Relaxed structures from a DFT study of Co(iPr-dad)2 adsorbed on Si-terminated CoSi2(111) precovered with 4.0 I per nm²

They can include metastable forms and reference structures, such as a clean host or a free molecule. Learned potentials proposed many of the starting structures, and made any amorphous part.

A slab (Co48I6Si96), relaxed in rev-vdW-DF2 with the first 72 atoms held:
150
Lattice="13.1029 0 0 -6.5515 11.3475 0 0 0 27.5" pbc="T T F"
Si 4.368 0 6
Si 10.919 0 6
Si 1.092 1.891 6
Si 7.643 1.891 6
Si -2.184 3.783 6
Si 4.368 3.783 6
Si 1.092 5.674 6
Si 7.643 5.674 6
Si -2.184 7.565 6
Si 4.368 7.565 6
Si -5.46 9.456 6
Si 1.092 9.456 6
Co 2.184 0 6.772
Co 8.735 0 6.772
Co -1.092 1.891 6.772
Co 5.46 1.891 6.772
Co 2.184 3.783 6.772
Co 8.735 3.783 6.772
Co -1.092 5.674 6.772
Co 5.459 5.674 6.772
Co -4.368 7.565 6.772
Co 2.184 7.565 6.772
Co -1.092 9.456 6.772
Co 5.459 9.456 6.772
Si 0 0 7.544
Si 6.551 0 7.544
Si 3.276 1.891 7.544
Si 9.827 1.891 7.544
Si 0 3.783 7.544
Si 6.551 3.783 7.544
Si -3.276 5.674 7.544
Si 3.276 5.674 7.544
Si 0 7.565 7.544
Si 6.551 7.565 7.544
Si -3.276 9.456 7.544
Si 3.276 9.456 7.544
Si 2.184 0 9.088
Si 8.735 0 9.088
Si -1.092 1.891 9.088
Si 5.46 1.891 9.088
Si 2.184 3.783 9.088
Si 8.735 3.783 9.088
Si -1.092 5.674 9.088
Si 5.459 5.674 9.088
Si -4.368 7.565 9.088
Si 2.184 7.565 9.088
Si -1.092 9.456 9.088
Si 5.459 9.456 9.088
Co 0 0 9.861
Co 6.551 0 9.861
Co 3.276 1.891 9.861
Co 9.827 1.891 9.861
Co 0 3.783 9.861
Co 6.551 3.783 9.861
Co -3.276 5.674 9.861
Co 3.276 5.674 9.861
Co 0 7.565 9.861
Co 6.551 7.565 9.861
Co -3.276 9.456 9.861
Co 3.276 9.456 9.861
Si 4.368 0 10.633
Si 10.919 0 10.633
Si 1.092 1.891 10.633
Si 7.643 1.891 10.633
Si -2.184 3.783 10.633
Si 4.368 3.783 10.633
Si 1.092 5.674 10.633
Si 7.643 5.674 10.633
Si -2.184 7.565 10.633
Si 4.368 7.565 10.633
Si -5.46 9.456 10.633
Si 1.092 9.456 10.633
Si 6.563 0.001 12.175
Si 3.265 1.886 12.173
Si 9.821 1.909 12.181
Si 0.005 3.799 12.175
Si 6.562 3.784 12.18
Si -3.264 5.675 12.175
Si 3.272 5.657 12.176
Si -0.007 7.583 12.181
Si 6.541 7.559 12.173
Si -3.266 9.458 12.18
Si 3.28 9.472 12.175
Si 6.547 11.331 12.176
Co 4.382 0.014 12.936
Co 1.072 1.885 12.924
Co 4.375 3.76 12.938
Co 7.657 5.688 12.936
Co 4.347 7.559 12.924
Co 7.651 9.434 12.938
Co 10.916 0.025 12.952
Co 7.635 1.889 12.974
Co -2.167 3.793 12.963
Co 1.089 5.698 12.952
Co -2.192 7.562 12.974
Co 1.109 9.467 12.963
Si 8.747 0.014 13.74
Si -1.095 1.898 13.734
Si 2.178 3.778 13.673
Si 8.738 3.792 13.702
Si -1.08 5.688 13.74
Si 5.456 5.665 13.677
Si 2.181 7.572 13.734
Si -1.089 9.466 13.702
Si 5.454 9.451 13.673
Si -4.371 11.339 13.676
Si 5.462 1.884 13.751
Si 8.737 7.558 13.751
Si 4.331 0.025 15.22
Si 10.953 0.008 15.242
Si 1.059 1.849 15.202
Si 4.378 3.72 15.228
Si -2.159 3.797 15.245
Si 1.126 5.682 15.242
Si 7.607 5.699 15.22
Si 4.335 7.522 15.202
Si 7.654 9.393 15.228
Si 1.117 9.471 15.245
Si 7.602 1.892 15.271
Si -2.225 7.566 15.271
Co 2.186 3.754 15.967
Co 8.723 3.797 16.015
Co 5.433 5.647 15.979
Co 5.462 9.427 15.967
Co -1.104 9.471 16.015
Co -4.394 11.321 15.979
Co 8.778 0.013 16.095
Co -1.099 1.905 16.117
Co -1.049 5.687 16.095
Co 2.177 7.579 16.117
Co 5.461 1.867 16.155
Co 8.737 7.541 16.155
Si 9.799 1.968 16.57
Si 0.084 3.781 16.573
Si 6.576 3.848 16.65
Si 9.81 5.62 16.633
Si -0.028 7.641 16.57
Si -3.252 9.521 16.65
Si 3.36 9.455 16.573
Si -0.017 11.293 16.633
Si 3.163 1.869 16.668
Si 3.312 5.577 16.665
Si 6.438 7.542 16.668
Si 6.588 11.25 16.665
I 12.251 1.354 18.741
I -1.576 5.584 18.736
I 2.424 7.027 18.741
I 1.699 11.258 18.737
I 4.793 1.968 18.758
I 8.069 7.644 18.758

A slab (Co48I6Si96), relaxed in rev-vdW-DF2 with the first 72 atoms held:
150
Lattice="13.1029 0 0 -6.5515 11.3475 0 0 0 27.5" pbc="T T F"
Si 4.368 0 6
Si 10.919 0 6
Si 1.092 1.891 6
Si 7.643 1.891 6
Si -2.184 3.783 6
Si 4.368 3.783 6
Si 1.092 5.674 6
Si 7.643 5.674 6
Si -2.184 7.565 6
Si 4.368 7.565 6
Si -5.46 9.456 6
Si 1.092 9.456 6
Co 2.184 0 6.772
Co 8.735 0 6.772
Co -1.092 1.891 6.772
Co 5.46 1.891 6.772
Co 2.184 3.783 6.772
Co 8.735 3.783 6.772
Co -1.092 5.674 6.772
Co 5.459 5.674 6.772
Co -4.368 7.565 6.772
Co 2.184 7.565 6.772
Co -1.092 9.456 6.772
Co 5.459 9.456 6.772
Si 0 0 7.544
Si 6.551 0 7.544
Si 3.276 1.891 7.544
Si 9.827 1.891 7.544
Si 0 3.783 7.544
Si 6.551 3.783 7.544
Si -3.276 5.674 7.544
Si 3.276 5.674 7.544
Si 0 7.565 7.544
Si 6.551 7.565 7.544
Si -3.276 9.456 7.544
Si 3.276 9.456 7.544
Si 2.184 0 9.088
Si 8.735 0 9.088
Si -1.092 1.891 9.088
Si 5.46 1.891 9.088
Si 2.184 3.783 9.088
Si 8.735 3.783 9.088
Si -1.092 5.674 9.088
Si 5.459 5.674 9.088
Si -4.368 7.565 9.088
Si 2.184 7.565 9.088
Si -1.092 9.456 9.088
Si 5.459 9.456 9.088
Co 0 0 9.861
Co 6.551 0 9.861
Co 3.276 1.891 9.861
Co 9.827 1.891 9.861
Co 0 3.783 9.861
Co 6.551 3.783 9.861
Co -3.276 5.674 9.861
Co 3.276 5.674 9.861
Co 0 7.565 9.861
Co 6.551 7.565 9.861
Co -3.276 9.456 9.861
Co 3.276 9.456 9.861
Si 4.368 0 10.633
Si 10.919 0 10.633
Si 1.092 1.891 10.633
Si 7.643 1.891 10.633
Si -2.184 3.783 10.633
Si 4.368 3.783 10.633
Si 1.092 5.674 10.633
Si 7.643 5.674 10.633
Si -2.184 7.565 10.633
Si 4.368 7.565 10.633
Si -5.46 9.456 10.633
Si 1.092 9.456 10.633
Si 0.011 0.017 12.171
Si 3.3 1.889 12.175
Si 9.84 1.882 12.175
Si -0.012 3.803 12.174
Si 6.548 3.781 12.177
Si 3.284 5.687 12.178
Si 9.815 5.693 12.177
Si 0.001 7.561 12.177
Si 6.542 7.558 12.181
Si 3.27 9.443 12.179
Si -3.289 9.465 12.175
Si 0.021 11.343 12.177
Co 1.109 1.918 12.914
Co 7.661 1.901 12.936
Co 10.898 3.799 12.934
Co -2.186 7.587 12.937
Co 7.619 9.463 12.94
Co -2.159 11.336 12.937
Co 4.384 11.326 12.934
Co 4.367 3.786 12.957
Co 1.099 5.675 12.96
Co 7.635 5.665 12.963
Co 4.369 7.574 13.002
Co 1.088 9.44 12.967
Si 2.195 0.014 13.671
Si -1.085 1.905 13.662
Si 5.48 1.88 13.7
Si 2.19 3.789 13.726
Si 8.729 3.788 13.742
Si -1.108 5.687 13.697
Si 5.457 5.671 13.738
Si 2.18 7.558 13.749
Si 8.724 7.576 13.693
Si -1.085 9.454 13.745
Si 2.198 11.342 13.689
Si 5.458 9.456 13.764
Si 10.984 0 15.217
Si 1.101 1.924 15.195
Si 7.701 1.879 15.222
Si 4.36 3.721 15.239
Si 10.865 3.772 15.221
Si 1.038 5.625 15.242
Si -2.222 7.604 15.223
Si 7.605 9.513 15.223
Si -2.168 11.308 15.228
Si 7.65 5.668 15.255
Si 4.388 7.609 15.297
Si 1.085 9.453 15.259
Co -1.081 1.911 15.947
Co 2.186 0.027 15.963
Co 5.488 1.853 16.025
Co -1.141 5.666 16.016
Co 8.71 7.604 16.002
Co 2.228 11.343 15.994
Co 2.19 3.758 16.106
Co 8.717 3.8 16.128
Co 5.437 5.64 16.079
Co 2.158 7.514 16.104
Co -1.071 9.448 16.129
Co 5.456 9.458 16.194
Si 3.266 5.644 16.469
Si 6.63 0.04 16.645
Si 3.332 1.812 16.641
Si 6.517 3.708 16.585
Si -3.276 5.764 16.648
Si -0.057 7.49 16.583
Si 6.604 7.555 16.642
Si 0.063 0.122 16.677
Si 9.898 1.824 16.672
Si -0.103 3.78 16.678
Si -3.369 9.487 16.674
Si 3.238 9.499 16.65
I 9.075 3.318 18.743
I 1.697 3.779 18.742
I 5.778 5.908 18.738
I 2.247 8.059 18.739
I -1.678 9.515 18.745
I 5.837 10.087 18.777

A slab (Co48I6Si96), relaxed in rev-vdW-DF2 with the first 72 atoms held:
150
Lattice="13.1029 0 0 -6.5515 11.3475 0 0 0 27.5" pbc="T T F"
Si 4.368 0 6
Si 10.919 0 6
Si 1.092 1.891 6
Si 7.643 1.891 6
Si -2.184 3.783 6
Si 4.368 3.783 6
Si 1.092 5.674 6
Si 7.643 5.674 6
Si -2.184 7.565 6
Si 4.368 7.565 6
Si -5.46 9.456 6
Si 1.092 9.456 6
Co 2.184 0 6.772
Co 8.735 0 6.772
Co -1.092 1.891 6.772
Co 5.46 1.891 6.772
Co 2.184 3.783 6.772
Co 8.735 3.783 6.772
Co -1.092 5.674 6.772
Co 5.459 5.674 6.772
Co -4.368 7.565 6.772
Co 2.184 7.565 6.772
Co -1.092 9.456 6.772
Co 5.459 9.456 6.772
Si 0 0 7.544
Si 6.551 0 7.544
Si 3.276 1.891 7.544
Si 9.827 1.891 7.544
Si 0 3.783 7.544
Si 6.551 3.783 7.544
Si -3.276 5.674 7.544
Si 3.276 5.674 7.544
Si 0 7.565 7.544
Si 6.551 7.565 7.544
Si -3.276 9.456 7.544
Si 3.276 9.456 7.544
Si 2.184 0 9.088
Si 8.735 0 9.088
Si -1.092 1.891 9.088
Si 5.46 1.891 9.088
Si 2.184 3.783 9.088
Si 8.735 3.783 9.088
Si -1.092 5.674 9.088
Si 5.459 5.674 9.088
Si -4.368 7.565 9.088
Si 2.184 7.565 9.088
Si -1.092 9.456 9.088
Si 5.459 9.456 9.088
Co 0 0 9.861
Co 6.551 0 9.861
Co 3.276 1.891 9.861
Co 9.827 1.891 9.861
Co 0 3.783 9.861
Co 6.551 3.783 9.861
Co -3.276 5.674 9.861
Co 3.276 5.674 9.861
Co 0 7.565 9.861
Co 6.551 7.565 9.861
Co -3.276 9.456 9.861
Co 3.276 9.456 9.861
Si 4.368 0 10.633
Si 10.919 0 10.633
Si 1.092 1.891 10.633
Si 7.643 1.891 10.633
Si -2.184 3.783 10.633
Si 4.368 3.783 10.633
Si 1.092 5.674 10.633
Si 7.643 5.674 10.633
Si -2.184 7.565 10.633
Si 4.368 7.565 10.633
Si -5.46 9.456 10.633
Si 1.092 9.456 10.633
Si -0.009 0.019 12.178
Si 3.297 1.894 12.178
Si 9.845 1.898 12.177
Si 0.014 3.791 12.169
Si 6.549 3.768 12.177
Si 3.275 5.68 12.182
Si 9.816 5.689 12.176
Si 0.006 7.569 12.181
Si 6.542 7.575 12.169
Si -3.283 9.442 12.179
Si 3.276 9.456 12.182
Si 0 11.338 12.169
Co 1.114 1.909 12.929
Co 7.658 1.869 12.925
Co -2.165 3.809 12.924
Co 7.618 5.679 12.925
Co 7.622 9.469 12.93
Co -2.179 11.326 12.93
Co 10.909 0.003 12.969
Co 4.374 3.797 12.966
Co 1.088 5.67 12.973
Co -2.174 7.557 12.967
Co 4.377 7.567 12.97
Co 1.09 9.468 12.971
Si 2.186 0.002 13.688
Si -1.078 1.908 13.687
Si 5.467 1.878 13.685
Si 2.206 3.783 13.734
Si 8.738 3.786 13.652
Si 2.185 7.569 13.706
Si 8.721 7.572 13.686
Si -1.102 9.441 13.734
Si 5.452 9.477 13.734
Si -1.089 5.683 13.754
Si 5.455 5.674 13.75
Si 2.19 11.345 13.755
Si 1.123 1.906 15.212
Si 7.692 1.875 15.203
Si -2.199 3.827 15.2
Si 7.607 5.635 15.201
Si 7.607 9.473 15.213
Si -2.186 11.305 15.213
Si 10.903 0.05 15.269
Si 4.42 3.765 15.266
Si 1.074 5.624 15.257
Si -2.224 7.523 15.267
Si 4.412 7.57 15.255
Si 1.059 9.488 15.255
Co 8.735 3.78 15.939
Co -1.086 1.928 15.989
Co 5.489 1.862 15.987
Co 2.181 7.56 16.03
Co 8.696 7.55 15.988
Co -4.37 11.345 16.007
Co 2.253 3.771 16.091
Co -1.135 9.396 16.092
Co 5.428 9.516 16.09
Co -1.083 5.655 16.163
Co 5.466 5.688 16.158
Co 2.163 11.34 16.164
Si 6.495 0.021 16.643
Si 0.039 0.096 16.633
Si 3.341 1.804 16.627
Si 0.007 3.722 16.641
Si 3.258 5.731 16.571
Si 0.059 7.548 16.572
Si 6.598 7.598 16.641
Si -3.382 9.441 16.628
Si 3.232 9.408 16.569
Si 9.879 2 16.677
Si 6.621 3.681 16.669
Si 9.703 5.664 16.673
I 1.781 3.736 18.735
I 5.681 9.127 18.734
I -0.936 9.808 18.735
I 9.09 0.559 18.762
I 5.765 5.07 18.759
I -1.768 5.688 18.762

A slab (C16Co49H32I6N4Si96), relaxed in rev-vdW-DF2 with the first 72 atoms held:
203
Lattice="13.1029 0 0 -6.5515 11.3475 0 0 0 35" pbc="T T F"
Si 4.368 0 6
Si 10.919 0 6
Si 1.092 1.891 6
Si 7.643 1.891 6
Si -2.184 3.783 6
Si 4.368 3.783 6
Si 1.092 5.674 6
Si 7.643 5.674 6
Si -2.184 7.565 6
Si 4.368 7.565 6
Si -5.46 9.456 6
Si 1.092 9.456 6
Co 2.184 0 6.772
Co 8.735 0 6.772
Co -1.092 1.891 6.772
Co 5.46 1.891 6.772
Co 2.184 3.783 6.772
Co 8.735 3.783 6.772
Co -1.092 5.674 6.772
Co 5.459 5.674 6.772
Co -4.368 7.565 6.772
Co 2.184 7.565 6.772
Co -1.092 9.456 6.772
Co 5.459 9.456 6.772
Si 0 0 7.544
Si 6.551 0 7.544
Si 3.276 1.891 7.544
Si 9.827 1.891 7.544
Si 0 3.783 7.544
Si 6.551 3.783 7.544
Si -3.276 5.674 7.544
Si 3.276 5.674 7.544
Si 0 7.565 7.544
Si 6.551 7.565 7.544
Si -3.276 9.456 7.544
Si 3.276 9.456 7.544
Si 2.184 0 9.088
Si 8.735 0 9.088
Si -1.092 1.891 9.088
Si 5.46 1.891 9.088
Si 2.184 3.783 9.088
Si 8.735 3.783 9.088
Si -1.092 5.674 9.088
Si 5.459 5.674 9.088
Si -4.368 7.565 9.088
Si 2.184 7.565 9.088
Si -1.092 9.456 9.088
Si 5.459 9.456 9.088
Co 0 0 9.861
Co 6.551 0 9.861
Co 3.276 1.891 9.861
Co 9.827 1.891 9.861
Co 0 3.783 9.861
Co 6.551 3.783 9.861
Co -3.276 5.674 9.861
Co 3.276 5.674 9.861
Co 0 7.565 9.861
Co 6.551 7.565 9.861
Co -3.276 9.456 9.861
Co 3.276 9.456 9.861
Si 4.368 0 10.633
Si 10.919 0 10.633
Si 1.092 1.891 10.633
Si 7.643 1.891 10.633
Si -2.184 3.783 10.633
Si 4.368 3.783 10.633
Si 1.092 5.674 10.633
Si 7.643 5.674 10.633
Si -2.184 7.565 10.633
Si 4.368 7.565 10.633
Si -5.46 9.456 10.633
Si 1.092 9.456 10.633
Si 3.261 1.884 12.174
Si 9.821 1.905 12.184
Si 0.005 3.8 12.177
Si 6.557 3.769 12.178
Si -3.261 5.669 12.176
Si 3.277 5.662 12.178
Si 0.01 7.585 12.178
Si 6.539 7.559 12.175
Si -3.267 9.461 12.181
Si 3.287 9.473 12.177
Si 0.01 11.346 12.177
Si 6.538 11.341 12.175
Co 4.378 0.014 12.943
Co 1.068 1.887 12.928
Co 4.374 3.758 12.936
Co 7.652 5.671 12.917
Co -2.174 7.563 12.947
Co 4.351 7.563 12.936
Co 7.64 9.448 12.922
Co 10.916 0.023 12.968
Co 7.636 1.883 12.98
Co -2.166 3.787 12.968
Co 1.094 5.7 12.953
Co 1.117 9.469 12.967
Si -1.097 1.9 13.748
Si 2.178 3.78 13.674
Si 8.739 3.786 13.707
Si -1.078 5.687 13.735
Si 5.457 5.663 13.675
Si 2.188 7.573 13.744
Si 8.737 7.558 13.683
Si -1.085 9.465 13.694
Si 5.456 9.451 13.697
Si -4.375 11.341 13.682
Si 8.749 0.013 13.754
Si 5.46 1.882 13.755
Si 4.323 0.018 15.232
Si 1.056 1.852 15.206
Si 4.378 3.723 15.223
Si 1.121 5.688 15.242
Si 7.612 5.688 15.201
Si 4.356 7.524 15.225
Si -2.207 7.567 15.239
Si 7.651 9.404 15.211
Si 10.96 0.006 15.261
Si 7.604 1.893 15.279
Si -2.162 3.804 15.256
Si 1.118 9.472 15.251
Co 2.182 3.762 15.967
Co 8.732 3.791 16.028
Co 5.439 5.643 15.975
Co 8.736 7.543 15.999
Co 5.472 9.423 16.007
Co -1.105 9.475 16.004
Co -4.395 11.326 15.992
Co 8.778 0.008 16.116
Co -1.092 1.903 16.14
Co -1.06 5.693 16.087
Co 2.175 7.577 16.127
Co 5.456 1.874 16.157
Si 9.804 1.964 16.58
Si 0.08 3.79 16.577
Si 9.78 5.656 16.64
Si -0.038 7.647 16.575
Si -3.278 9.473 16.635
Si 3.363 9.451 16.587
Si -0.025 11.298 16.625
Si 3.158 1.877 16.654
Si 6.585 3.857 16.659
Si 3.321 5.578 16.656
Si 6.503 7.527 16.688
Si 6.597 11.245 16.69
I -1.421 5.59 18.742
I 12.269 1.408 18.783
I 4.792 2.054 18.759
I 2.436 7.05 18.757
I 1.662 11.288 18.771
I 7.999 7.358 19.059
H -2.429 10.498 19.508
H 6.926 4.272 19.929
H -2.471 8.754 19.877
H -4.707 9.883 20.186
H 4.22 9.734 20.307
C -2.569 9.759 20.311
H 9.033 3.333 20.548
H 9.223 5.098 20.576
H 2.548 0.751 20.855
C 7.211 4.377 20.996
H 4.705 5.148 21.037
C -3.939 9.944 20.972
H -1.757 9.898 21.044
C 8.729 4.253 21.07
C 5.411 5.936 21.314
H 6.509 10.092 21.284
H 6.877 2.277 21.362
N 6.713 5.723 21.403
C 4.376 10.024 21.357
H 4.329 11.122 21.409
C 5.011 7.277 21.493
H 3.967 7.59 21.458
C -4.052 11.323 21.635
H 5.445 3.265 21.713
Co 7.705 7.331 21.73
N 6.013 8.128 21.658
C 6.541 3.239 21.778
N -4.209 8.826 21.906
C 5.739 9.563 21.867
H 3.545 9.63 21.963
H 9.093 4.198 22.106
H 1.549 0.09 22.175
H 3.323 0.162 22.341
H 6.823 3.265 22.842
C -3.457 8.773 23.004
H -2.722 9.544 23.241
N 8.569 6.769 23.289
C 5.93 9.895 23.351
H 7.664 4.928 23.522
H 5.824 10.978 23.513
H 6.923 9.58 23.7
C -3.675 7.656 23.811
H 5.166 9.378 23.953
C 8.062 5.706 24.18
H 6.109 6.647 24.358
H 10.019 4.779 24.455
H -3.219 7.527 24.793
C 6.894 6.245 25.013
C 9.144 5.069 25.055
H 8.736 4.164 25.528
H 6.461 5.443 25.63
H 7.237 7.051 25.681
H 9.48 5.735 25.862

A slab (C16Co49H32I6N4Si96, net moment 1.4 μB), relaxed in rev-vdW-DF2 with the first 72 atoms held:
203
Lattice="13.1029 0 0 -6.5515 11.3475 0 0 0 35" pbc="T T F"
Si 4.368 0 6
Si 10.919 0 6
Si 1.092 1.891 6
Si 7.643 1.891 6
Si -2.184 3.783 6
Si 4.368 3.783 6
Si 1.092 5.674 6
Si 7.643 5.674 6
Si -2.184 7.565 6
Si 4.368 7.565 6
Si -5.46 9.456 6
Si 1.092 9.456 6
Co 2.184 0 6.772
Co 8.735 0 6.772
Co -1.092 1.891 6.772
Co 5.46 1.891 6.772
Co 2.184 3.783 6.772
Co 8.735 3.783 6.772
Co -1.092 5.674 6.772
Co 5.459 5.674 6.772
Co -4.368 7.565 6.772
Co 2.184 7.565 6.772
Co -1.092 9.456 6.772
Co 5.459 9.456 6.772
Si 0 0 7.544
Si 6.551 0 7.544
Si 3.276 1.891 7.544
Si 9.827 1.891 7.544
Si 0 3.783 7.544
Si 6.551 3.783 7.544
Si -3.276 5.674 7.544
Si 3.276 5.674 7.544
Si 0 7.565 7.544
Si 6.551 7.565 7.544
Si -3.276 9.456 7.544
Si 3.276 9.456 7.544
Si 2.184 0 9.088
Si 8.735 0 9.088
Si -1.092 1.891 9.088
Si 5.46 1.891 9.088
Si 2.184 3.783 9.088
Si 8.735 3.783 9.088
Si -1.092 5.674 9.088
Si 5.459 5.674 9.088
Si -4.368 7.565 9.088
Si 2.184 7.565 9.088
Si -1.092 9.456 9.088
Si 5.459 9.456 9.088
Co 0 0 9.861
Co 6.551 0 9.861
Co 3.276 1.891 9.861
Co 9.827 1.891 9.861
Co 0 3.783 9.861
Co 6.551 3.783 9.861
Co -3.276 5.674 9.861
Co 3.276 5.674 9.861
Co 0 7.565 9.861
Co 6.551 7.565 9.861
Co -3.276 9.456 9.861
Co 3.276 9.456 9.861
Si 4.368 0 10.633
Si 10.919 0 10.633
Si 1.092 1.891 10.633
Si 7.643 1.891 10.633
Si -2.184 3.783 10.633
Si 4.368 3.783 10.633
Si 1.092 5.674 10.633
Si 7.643 5.674 10.633
Si -2.184 7.565 10.633
Si 4.368 7.565 10.633
Si -5.46 9.456 10.633
Si 1.092 9.456 10.633
Si 0.002 0.004 12.18
Si 6.557 0.009 12.169
Si 3.262 1.897 12.176
Si 9.814 1.905 12.179
Si -0.001 3.787 12.17
Si 6.536 3.783 12.184
Si -3.272 5.674 12.177
Si 3.272 5.653 12.178
Si 0.006 7.567 12.184
Si 6.554 7.563 12.167
Si -3.258 9.455 12.178
Si 3.286 9.478 12.172
Co 4.38 0.017 12.929
Co 7.643 5.684 12.936
Co 4.366 7.561 12.893
Co -5.449 9.444 12.927
Co 1.106 9.475 12.931
Co 10.918 0.027 12.96
Co 1.078 1.905 12.966
Co 7.627 1.89 12.972
Co -2.176 3.787 12.959
Co 4.353 3.767 12.986
Co 1.095 5.664 12.965
Co -2.179 7.559 12.964
Si 8.744 0.013 13.738
Si 12.003 1.896 13.746
Si 8.722 3.794 13.693
Si -1.081 5.682 13.73
Si 5.449 5.672 13.699
Si -4.357 7.558 13.731
Si 2.191 7.573 13.678
Si -1.08 9.462 13.694
Si 5.463 9.459 13.673
Si -4.364 11.34 13.671
Si 5.451 1.894 13.758
Si 2.179 3.774 13.765
Si 1.063 1.832 15.245
Si 10.9 3.796 15.229
Si 7.595 5.708 15.22
Si 4.366 7.572 15.152
Si 7.652 9.388 15.211
Si 1.131 9.468 15.213
Si -2.197 11.341 15.202
Si 7.607 1.887 15.262
Si 4.349 3.765 15.292
Si 1.129 5.69 15.251
Si -2.189 7.565 15.262
Si 4.387 11.333 15.255
Co 8.706 3.8 16.013
Co 5.427 5.672 16.023
Co 2.198 7.575 15.996
Co 5.464 9.442 15.976
Co -1.084 9.451 16.012
Co -4.385 11.299 15.972
Co 8.777 0.008 16.095
Co 5.469 1.862 16.146
Co 11.988 1.903 16.145
Co -1.055 5.677 16.083
Co 8.747 7.543 16.102
Co 2.171 3.73 16.154
Si -0.008 3.782 16.496
Si 3.216 1.783 16.628
Si 9.779 1.973 16.574
Si 6.566 3.844 16.637
Si 9.8 5.625 16.607
Si 0.063 7.633 16.626
Si 3.333 9.386 16.64
Si -3.232 9.507 16.639
Si -0.01 11.272 16.613
Si 3.298 5.755 16.675
Si 6.447 7.565 16.681
Si 6.601 11.238 16.669
I 8.367 0.003 18.74
I -1.576 5.664 18.723
I 8.219 7.728 18.71
I 12.297 1.377 18.768
I 4.874 1.718 18.771
I 2.139 4.377 18.76
H 4.291 6.571 19.374
H 8.536 4.438 19.612
H 4.214 9.066 19.653
H 5.946 4.668 19.811
C 5.047 6.634 20.162
H 7.413 3.217 20.262
C 5.971 5.592 20.392
H 2.479 7.429 20.421
C 8.247 3.884 20.52
H -5.288 9.99 20.512
H -2.857 10.393 20.511
C 4.177 8.787 20.727
H 9.095 3.245 20.809
N 5.17 7.71 20.928
H 2.032 9.09 20.854
H 1.929 0.907 21.027
C 2.761 8.289 21.046
H -3.172 8.735 21.082
N 6.88 5.842 21.328
C -3.306 9.799 21.322
H 5.51 10.411 21.27
H -3.486 6.149 21.371
H 3.779 10.8 21.399
C -4.789 10.151 21.481
C 4.53 10.012 21.557
C 7.91 4.836 21.668
C 1.587 0.277 21.862
H 0.533 0.518 22.064
Co 6.719 7.595 22.064
H 2.686 7.997 22.103
C 9.156 5.559 22.178
H -2.759 10.013 22.255
N 7.665 9.211 22.421
H 7.506 4.234 22.505
H 9.897 4.832 22.541
H 4.561 9.761 22.63
H 2.181 0.55 22.747
H 8.908 6.244 23.005
H 3.982 6.547 23.312
H 5.823 4.877 23.651
C -5.259 9.399 23.729
N 6.417 7.585 23.953
H -4.642 10.209 24.126
C 4.108 6.866 24.357
H 3.782 7.913 24.441
C 7.154 8.505 24.569
C 6.009 5.252 24.667
C 5.57 6.711 24.773
H 7.078 5.138 24.898
H 3.461 6.245 24.994
H 5.432 4.634 25.372
H 7.186 8.574 25.661
H 5.676 7.036 25.826
